Relaxed surfaces of YCo2 (Fd-3m)

Miller indices refer to the conventional cell with roughly a = 7.2 Å. A slab's termination, or an adsorbate's site, needn't be the most stable one. Unless it was free, the lattice is the bulk crystal's, which may come from another functional.

A (111) slab (24 Co and 12 Y atoms, net moment 29.9 μB), relaxed in r2SCAN:
36
Lattice="5.0727 0 0 0 8.7861 0 0 0 27.7255" pbc="T T F"
Y 1.268 3.754 8.025
Y 3.805 7.951 8.048
Co 3.805 2.193 8.077
Co 1.268 7.966 9.648
Co 0.093 1.377 9.677
Co 2.443 1.377 9.677
Co 3.805 3.817 9.677
Co 0.011 5.871 9.667
Co 2.525 5.871 9.667
Y 1.268 3.656 11.228
Y 3.805 8.032 11.218
Co 1.268 0.739 11.839
Co 3.805 5.091 11.884
Y 3.805 2.179 12.311
Y 1.268 6.586 12.316
Co 0.011 0.007 13.853
Co 2.525 0.007 13.853
Co 1.268 2.197 13.863
Co 0.011 4.386 13.872
Co 2.525 4.386 13.872
Co 3.805 6.59 13.863
Y 3.805 2.215 15.414
Y 1.268 6.593 15.409
Co 3.805 8.088 15.841
Co 1.268 3.655 15.887
Y 1.268 0.737 16.497
Y 3.805 5.147 16.507
Co 3.805 0.576 18.049
Co 0.093 3.016 18.049
Co 2.443 3.016 18.049
Co 1.268 5.213 18.077
Co 0.011 7.308 18.059
Co 2.525 7.308 18.059
Co 3.805 2.2 19.649
Y 1.268 0.639 19.701
Y 3.805 5.229 19.678

A (111) slab (12 Co and 6 Y atoms, net moment 14.6 μB), relaxed in r2SCAN with the first 8 atoms held:
18
Lattice="5.0727 0 0 -2.5363 4.3931 0 0 0 27.2077" pbc="T T F"
Y -1.268 3.661 11.274
Co 3.805 0.732 11.792
Y 1.268 2.197 12.31
Co 0 0 13.863
Co 2.536 0 13.863
Co -1.268 2.197 13.863
Y 1.268 2.197 15.416
Co -1.268 3.661 15.934
Co 1.268 2.197 8.046
Y -1.268 3.661 8.015
Co -0.052 1.434 9.7
Co 2.588 1.434 9.7
Co 1.268 3.721 9.7
Y 3.805 0.732 16.538
Co 1.268 0.72 18.116
Co -0.011 2.935 18.116
Co 2.547 2.935 18.116
Y 3.805 0.732 19.691

A (100) slab (24 Co and 12 Y atoms, net moment 28.5 μB), relaxed in r2SCAN:
36
Lattice="7.1738 0 0 0 7.1738 0 0 0 26.0608" pbc="T T F"
Y 6.277 0.897 7.656
Co 3.722 0.105 8.728
Co 1.659 1.688 8.728
Co 7.068 3.452 8.724
Co 5.486 5.516 8.724
Y 4.052 3.117 8.921
Y 1.328 5.85 8.921
Co 5.438 0.072 10.318
Co 7.116 1.721 10.318
Co 1.765 3.558 10.393
Co 3.615 5.409 10.393
Y 2.69 0.897 11.149
Y 6.277 4.484 11.121
Co 5.319 1.851 12.099
Co 3.572 3.6 12.11
Co 1.808 5.367 12.11
Co 0.061 7.116 12.099
Y 0.831 2.69 13.03
Y 4.549 6.277 13.03
Co 1.808 0.013 13.951
Co 3.572 1.78 13.951
Co 5.319 3.53 13.962
Co 0.061 5.438 13.962
Y 6.277 0.897 14.94
Y 2.69 4.484 14.912
Co 1.765 1.822 15.668
Co 7.116 3.659 15.743
Co 5.438 5.308 15.743
Co 3.615 7.145 15.668
Y 4.052 2.263 17.14
Y 1.328 6.704 17.14
Co 7.068 1.929 17.337
Co 1.659 3.692 17.333
Co 3.722 5.275 17.333
Co 5.486 7.039 17.337
Y 6.277 4.484 18.405

A (311) slab (40 Co and 20 Y atoms, net moment 49.6 μB), relaxed in r2SCAN:
60
Lattice="8.7861 0 0 2.9287 9.7134 0 0 0 26.115" pbc="T T F"
Y 8.549 1.533 8.01
Co 5.136 5.011 7.991
Y 10.023 6.162 7.994
Y 5.259 2.249 8.557
Y 6.79 7.316 8.567
Co 7.458 4.351 8.652
Co 9.282 9.12 8.83
Co 2.395 1.864 8.934
Co 3.065 4.209 8.949
Co 3.898 6.791 8.893
Co 4.58 9.293 8.979
Co 9.571 3.803 9.605
Co 11.233 8.514 9.617
Y 3.901 0.131 10.627
Y 5.371 4.979 10.593
Co 6.722 0.738 10.729
Co 7.438 3.028 10.739
Co 8.195 5.507 10.742
Co 8.864 7.801 10.735
Co 3.136 3.01 10.98
Co 4.621 7.897 10.978
Y 0.835 1.125 11.072
Y 2.322 5.929 11.067
Co 5.261 2.36 11.927
Co 6.736 7.233 11.921
Y 9.502 3.781 12.721
Y 10.96 8.634 12.666
Co 2.922 1.76 13.064
Co 7.314 1.767 13.061
Co 3.661 4.194 13.057
Co 4.4 6.628 13.051
Co 8.794 6.622 13.054
Co 5.125 9.051 13.057
Y 6.606 4.608 13.394
Y 8.077 9.468 13.449
Co 0.586 1.156 14.194
Co 2.061 6.029 14.188
Y 4.999 2.46 15.048
Y 6.487 7.264 15.043
Co 2.7 0.492 15.137
Co 4.186 5.379 15.135
Co 7.244 0.588 15.38
Co 7.913 2.882 15.373
Co 8.67 5.361 15.375
Co 9.386 7.65 15.386
Y 1.951 3.41 15.522
Y 3.421 8.258 15.488
Co 6.537 4.586 16.51
Co 7.803 9.588 16.498
Co 5.671 8.809 17.136
Co 3.424 1.598 17.222
Co 4.257 4.18 17.166
Co 4.927 6.525 17.181
Co 9.755 8.982 17.285
Y 0.532 1.073 17.548
Co 8.65 4.038 17.463
Y 2.063 6.14 17.558
Y 6.085 2.227 18.121
Co 2.186 3.378 18.124
Y 7.559 6.856 18.105

A (331) slab (56 Co and 28 Y atoms, net moment 68.3 μB), relaxed in r2SCAN with the first 30 atoms held:
84
Lattice="10.1453 0 0 2.5363 11.0556 0 0 0 26.8206" pbc="T T F"
Co 2.536 1.746 11.764
Co 5.073 1.746 11.764
Co 7.609 1.746 11.764
Co 10.145 1.746 11.764
Co 6.341 7.273 11.764
Co 11.414 7.273 11.764
Y 6.341 10.183 12.382
Y 11.414 10.183 12.382
Co 3.805 3.782 12.587
Co 8.877 3.782 12.587
Y 3.805 8.437 12.793
Y 8.877 8.437 12.793
Co 1.268 0.291 13.41
Co 6.341 0.291 13.41
Co 2.536 5.819 13.41
Co 5.073 5.819 13.41
Co 7.609 5.819 13.41
Co 10.145 5.819 13.41
Y 1.268 3.2 14.027
Y 6.341 3.2 14.027
Co 6.341 7.855 14.233
Co 11.414 7.855 14.233
Y 3.805 1.455 14.439
Y 8.877 1.455 14.439
Co 3.805 4.364 15.056
Co 8.877 4.364 15.056
Co 2.536 9.892 15.056
Co 5.073 9.892 15.056
Co 7.609 9.892 15.056
Co 10.145 9.892 15.056
Y 3.784 7.266 7.736
Y 8.869 7.358 7.757
Co 3.798 3.042 7.919
Co 2.489 4.788 8.628
Co 5.104 4.795 8.619
Y 6.44 2.106 8.731
Co 10.088 4.746 8.731
Co 7.648 4.759 8.719
Y 1.159 2.106 8.754
Co 3.82 9.995 8.858
Co 8.851 10.011 8.889
Y 11.409 10.884 9.108
Y 3.798 0.095 9.176
Co 6.334 6.696 9.225
Co 11.401 6.689 9.225
Co 8.869 3.062 10.03
Co 2.504 8.599 10.126
Co 5.121 8.628 10.112
Co 7.534 8.627 10.114
Co 10.183 8.6 10.125
Co 3.802 3.033 10.166
Y 3.802 6.102 10.717
Y 8.867 6.127 10.737
Co 3.782 10.889 10.96
Co 8.899 10.89 10.974
Y 1.255 4.29 11.14
Y 6.344 4.283 11.126
Y 3.818 7.348 15.681
Y 8.874 7.355 15.695
Co 6.319 0.747 15.846
Co 1.291 0.749 15.861
Y 1.271 5.536 16.103
Y 6.351 5.511 16.084
Co 2.569 3.038 16.695
Co 5.035 3.037 16.695
Co 7.684 3.011 16.707
Co 10.097 3.01 16.709
Co 11.416 8.605 16.655
Co 6.349 8.576 16.791
Y 8.883 0.487 17.645
Co 3.817 4.949 17.596
Co 8.884 4.942 17.595
Y 3.809 0.754 17.712
Co 6.367 1.627 17.931
Co 1.253 1.642 17.962
Co 5.13 6.892 18.09
Co 7.57 6.879 18.101
Y 3.913 9.531 18.066
Y 8.778 9.532 18.089
Co 2.584 6.849 18.192
Co 10.114 6.843 18.202
Co 11.42 8.596 18.901
Y 6.349 4.28 19.064
Y 1.289 4.372 19.084
